Relaxed structures: Pmmn TaNi3(010) on F-43m BAs(100)

5 cells of TaNi3(010) on 8 of BAs(100), with [10-2] along [001]; the film is strained by +1.8% and −4.8% in the plane and +1.7% along its normal. The learned potential PET-MAD placed the film on the substrate, for up to three pairs of terminations. DFT then relaxed up to 6 Å on each side of the interface, with the rest of the substrate held and the rest of the film rigid, and the same atoms of each slab alone.

The interface (As80B80Ni75Ta25), relaxed in r2SCAN+rVV10:
260
Lattice="6.7606 6.7606 0 -6.7606 6.7606 0 0 0 50.4" pbc="T T F"
B 3.373 3.38 7.214
B 3.373 10.141 7.214
B -3.377 6.761 7.442
B 3.384 6.761 7.442
As 0.004 2.063 8.113
As 0.002 4.701 8.115
As 0.004 8.824 8.113
As 0.002 11.462 8.115
As -3.378 5.024 8.295
As 3.382 5.024 8.295
As -3.376 8.499 8.295
As 3.384 8.499 8.295
B 1.58 1.749 9.448
B 1.578 5.013 9.45
B 1.58 8.509 9.448
B 1.578 11.774 9.45
B -1.571 1.747 9.45
B -1.573 5.011 9.452
B -1.571 8.507 9.45
B -1.573 11.772 9.452
As -5.111 6.762 10.581
As -1.649 6.76 10.582
As 1.65 6.762 10.581
As 5.112 6.76 10.582
As -1.71 3.379 10.69
As 1.713 3.381 10.689
As -1.71 10.14 10.69
As 1.713 10.142 10.689
B 0 0 11.82
B 0.001 3.38 11.845
B -3.38 6.76 11.773
B 0 6.761 11.82
B 3.38 6.76 11.773
B 0.001 10.141 11.845
B -3.38 3.38 11.867
B 3.381 3.38 11.867
As 0 1.69 13.016
As -3.38 5.07 13.016
As 0 5.07 13.016
As 3.38 5.07 13.016
As -3.38 8.451 13.016
As 0 8.451 13.016
As 3.38 8.451 13.016
As 0 11.831 13.016
B -1.69 1.69 14.211
B 1.69 1.69 14.211
B -5.07 5.07 14.211
B -1.69 5.07 14.211
B 1.69 5.07 14.211
B 5.07 5.07 14.211
B -1.69 8.451 14.211
B 1.69 8.451 14.211
As -1.69 3.38 15.407
As 1.69 3.38 15.407
As -5.07 6.761 15.407
As -1.69 6.761 15.407
As 1.69 6.761 15.407
As 5.07 6.761 15.407
As -1.69 10.141 15.407
As 1.69 10.141 15.407
B 0 0 16.602
B -3.38 3.38 16.602
B 0 3.38 16.602
B 3.38 3.38 16.602
B -3.38 6.761 16.602
B 0 6.761 16.602
B 3.38 6.761 16.602
B 0 10.141 16.602
As 0 1.69 17.797
As -3.38 5.07 17.797
As 0 5.07 17.797
As 3.38 5.07 17.797
As -3.38 8.451 17.797
As 0 8.451 17.797
As 3.38 8.451 17.797
As 0 11.831 17.797
B -1.69 1.69 18.992
B 1.69 1.69 18.992
B -5.07 5.07 18.992
B -1.69 5.07 18.992
B 1.69 5.07 18.992
B 5.07 5.07 18.992
B -1.69 8.451 18.992
B 1.69 8.451 18.992
As -1.69 3.38 20.187
As 1.69 3.38 20.187
As -5.07 6.761 20.187
As -1.69 6.761 20.187
As 1.69 6.761 20.187
As 5.07 6.761 20.187
As -1.69 10.141 20.187
As 1.69 10.141 20.187
B 0 0 21.382
B -3.38 3.38 21.382
B 0 3.38 21.382
B 3.38 3.38 21.382
B -3.38 6.761 21.382
B 0 6.761 21.382
B 3.38 6.761 21.382
B 0 10.141 21.382
As 0 1.69 22.577
As -3.38 5.07 22.577
As 0 5.07 22.577
As 3.38 5.07 22.577
As -3.38 8.451 22.577
As 0 8.451 22.577
As 3.38 8.451 22.577
As 0 11.831 22.577
B -1.69 1.69 23.772
B 1.69 1.69 23.772
B -5.07 5.07 23.772
B -1.69 5.07 23.772
B 1.69 5.07 23.772
B 5.07 5.07 23.772
B -1.69 8.451 23.772
B 1.69 8.451 23.772
As -1.69 3.38 24.968
As 1.69 3.38 24.968
As -5.07 6.761 24.968
As -1.69 6.761 24.968
As 1.69 6.761 24.968
As 5.07 6.761 24.968
As -1.69 10.141 24.968
As 1.69 10.141 24.968
B 0.001 3.401 26.114
B 0.011 13.489 26.14
B -3.389 6.75 26.186
B -0.001 6.792 26.156
B 3.377 6.769 26.181
B -3.377 10.136 26.163
B -0.005 10.118 26.152
B 3.373 10.143 26.182
As 0.024 1.699 27.242
As 0.006 5.094 27.297
As 0.008 11.771 27.349
As -3.408 5.055 27.415
As 3.409 5.063 27.36
As -3.409 8.451 27.371
As -0.022 8.473 27.404
As 3.359 8.468 27.401
B -1.612 1.685 28.439
B 1.631 1.685 28.528
B -1.649 5.108 28.531
B 1.683 5.053 28.469
B -1.753 8.48 28.588
B -1.661 11.825 28.581
B 1.647 11.762 28.642
B 1.649 8.499 28.659
As -1.409 3.377 29.575
As 1.743 6.702 29.642
As 1.607 3.397 29.711
As -5.505 6.752 29.687
As -1.78 6.769 29.727
As 5.474 6.811 29.651
As -1.744 10.16 29.859
As 1.576 10.123 30.041
B 3.165 3.437 31.049
B 3.153 6.714 31.008
B -3.176 6.579 31.159
B -2.075 2.743 31.302
Ni 0.072 3.321 31.479
Ni -4.302 8.402 31.645
Ni -0.305 10.021 31.632
Ni -3.14 4.474 31.703
Ni 4.236 4.973 31.776
Ni -5.039 6.148 31.825
Ni 1.014 6.104 31.751
Ni -1.023 7.389 31.802
Ni 4.934 7.39 31.781
Ni 2.941 8.8 31.796
Ni 2.14 4.059 32.779
Ta -2.372 9.287 32.942
Ni -0.435 12.253 32.95
Ta 0.321 1.149 33.01
Ta -1.045 5.19 33.014
Ni 0.865 8.195 33.037
Ta 1.637 10.654 33.033
Ni -1.763 2.707 33.14
Ni -3.078 6.747 33.086
Ta 2.928 6.584 33.224
Ni 0.323 3.404 34.276
Ni -3.064 4.541 34.346
Ni 4.376 4.768 34.28
Ni 0.912 5.874 34.341
Ni -5.081 6.128 34.324
Ni 5.043 7.27 34.343
Ni -1.059 7.494 34.32
Ni -4.403 8.608 34.276
Ni -0.383 9.98 34.285
Ni 3.015 8.867 34.363
Ta 2.365 4.11 35.539
Ni 0.391 1.196 35.57
Ni -1.009 5.24 35.595
Ta -3.042 6.827 35.637
Ta 1.002 8.174 35.583
Ni -2.335 9.325 35.557
Ni 1.708 10.662 35.592
Ta -0.339 12.228 35.55
Ta -1.677 2.763 35.664
Ni 3.068 6.601 35.658
Ni 0.333 3.433 36.889
Ni -3.098 4.55 36.87
Ni 4.368 4.766 36.876
Ni 0.964 5.891 36.866
Ni -5.11 6.135 36.893
Ni 5.04 7.241 36.874
Ni -1.04 7.493 36.901
Ni -4.437 8.619 36.854
Ni 3.009 8.837 36.908
Ni -0.387 9.966 36.855
Ta 0.268 1.16 38.163
Ni -1.785 2.728 38.164
Ni 2.271 4.08 38.164
Ta -1.084 5.216 38.163
Ta 2.973 6.568 38.163
Ni -3.138 6.785 38.164
Ni 0.919 8.137 38.164
Ta -2.436 9.272 38.163
Ta 1.621 10.624 38.163
Ni -0.433 12.193 38.164
Ni 0.309 3.427 39.437
Ni -3.095 4.544 39.445
Ni 4.365 4.779 39.437
Ni 0.961 5.896 39.445
Ni -5.1 6.131 39.437
Ni 5.018 7.248 39.445
Ni -1.043 7.483 39.437
Ni -4.447 8.6 39.445
Ni 3.013 8.835 39.437
Ni -0.391 9.953 39.445
Ni 0.348 1.181 40.735
Ni -1.004 5.238 40.735
Ni 3.052 6.59 40.735
Ni -2.357 9.294 40.735
Ni 1.7 10.646 40.735
Ta -1.691 2.753 40.752
Ta 2.365 4.105 40.752
Ta -3.043 6.81 40.752
Ta 1.013 8.162 40.752
Ta -0.339 12.218 40.752
Ni -3.111 4.536 42.006
Ni 0.946 5.888 42.006
Ni 5.002 7.24 42.006
Ni -4.463 8.592 42.006
Ni -0.406 9.944 42.006
Ni 0.33 3.43 42.052
Ni 4.387 4.782 42.052
Ni -5.078 6.134 42.052
Ni -1.022 7.487 42.052
Ni 3.035 8.839 42.052
Ta 0.219 1.141 43.154
Ta -1.133 5.197 43.154
Ta 2.924 6.55 43.154
Ta -2.485 9.254 43.154
Ta 1.572 10.606 43.154
Ni -1.751 2.735 43.258
Ni 2.305 4.087 43.258
Ni -3.103 6.792 43.258
Ni 0.953 8.144 43.258
Ni -0.399 12.2 43.258
